Relaxed crystal structures

Nd(CO3)2 (C2/c), relaxed in r2SCAN:
{"group": "C2/c", "cell": {"a": 10.29, "b": 7.609, "c": 6.755, "beta": 125.75}, "sites": [["Nd", "4e", 0, 0.1862, 0.25], ["C", "8f", 0.2266, 0.4425, 0.1339], ["O", "8f", 0.1233, 0.3241, 0.0675], ["O", "8f", 0.1278, 0.078, 0.6814], ["O", "8f", 0.192, 0.4136, 0.515]]}

NdW2O7 (I4/mmm), relaxed in r2SCAN:
{"group": "I4/mmm", "cell": {"a": 3.841, "c": 16.762}, "sites": [["Nd", "2a", 0, 0, 0], ["W", "4e", 0, 0, 0.3683], ["O", "2b", 0, 0, 0.5], ["O", "4e", 0, 0, 0.2674], ["O", "8g", 0, 0.5, 0.1063]]}

NdW2O7 (Cmcm), relaxed in r2SCAN:
{"group": "Cmcm", "cell": {"a": 17.209, "b": 5.434, "c": 5.399}, "sites": [["Nd", "4c", 0, 0.2412, 0.25], ["W", "8g", 0.1294, 0.7481, 0.25], ["O", "4c", 0, 0.804, 0.25], ["O", "8e", 0.1164, 0, 0], ["O", "8e", 0.4063, 0, 0], ["O", "8g", 0.2261, 0.6945, 0.25]]}

NdMo2O7 (Cmcm), relaxed in r2SCAN:
{"group": "Cmcm", "cell": {"a": 17.539, "b": 5.412, "c": 5.376}, "sites": [["Nd", "4c", 0, 0.2438, 0.25], ["Mo", "8g", 0.1281, 0.7484, 0.25], ["O", "4c", 0, 0.8102, 0.25], ["O", "8e", 0.1173, 0, 0], ["O", "8e", 0.4086, 0, 0], ["O", "8g", 0.2213, 0.6868, 0.25]]}

NdMo2O7 (Pnma), relaxed in r2SCAN:
{"group": "Pnma", "cell": {"a": 5.375, "b": 17.544, "c": 5.411}, "sites": [["Nd", "4c", 0.2444, 0.25, 0.4939], ["Mo", "8d", 0.2503, 0.3782, 0.9983], ["O", "4c", 0.2532, 0.25, 0.0603], ["O", "8d", 0.0048, 0.3674, 0.2543], ["O", "8d", 0.9967, 0.3414, 0.7538], ["O", "8d", 0.2494, 0.4712, 0.9366]]}

Nd2O3 (I4/mmm), relaxed in r2SCAN:
{"group": "I4/mmm", "cell": {"a": 3.711, "c": 11.783}, "sites": [["Nd", "4e", 0, 0, 0.3609], ["O", "4d", 0, 0.5, 0.25], ["O", "2a", 0, 0, 0]]}

Nd2V3O10 (I4/mmm), relaxed in r2SCAN:
{"group": "I4/mmm", "cell": {"a": 3.699, "c": 26.196}, "sites": [["Nd", "4e", 0, 0, 0.4142], ["V", "2a", 0, 0, 0], ["V", "4e", 0, 0, 0.1677], ["O", "4c", 0, 0.5, 0], ["O", "4e", 0, 0, 0.0724], ["O", "8g", 0, 0.5, 0.1472], ["O", "4e", 0, 0, 0.2271]]}

NdMo2O7 (P42/mnm), relaxed in r2SCAN:
{"group": "P4_2/mnm", "cell": {"a": 5.395, "c": 17.638}, "sites": [["Nd", "4g", 0.2576, 0.7424, 0], ["Mo", "8j", 0.2491, 0.2491, 0.1273], ["O", "4f", 0.2974, 0.2974, 0], ["O", "8j", 0.2073, 0.2073, 0.22], ["O", "4e", 0, 0, 0.0881], ["O", "4e", 0, 0, 0.3757], ["O", "8h", 0, 0.5, 0.1009]]}
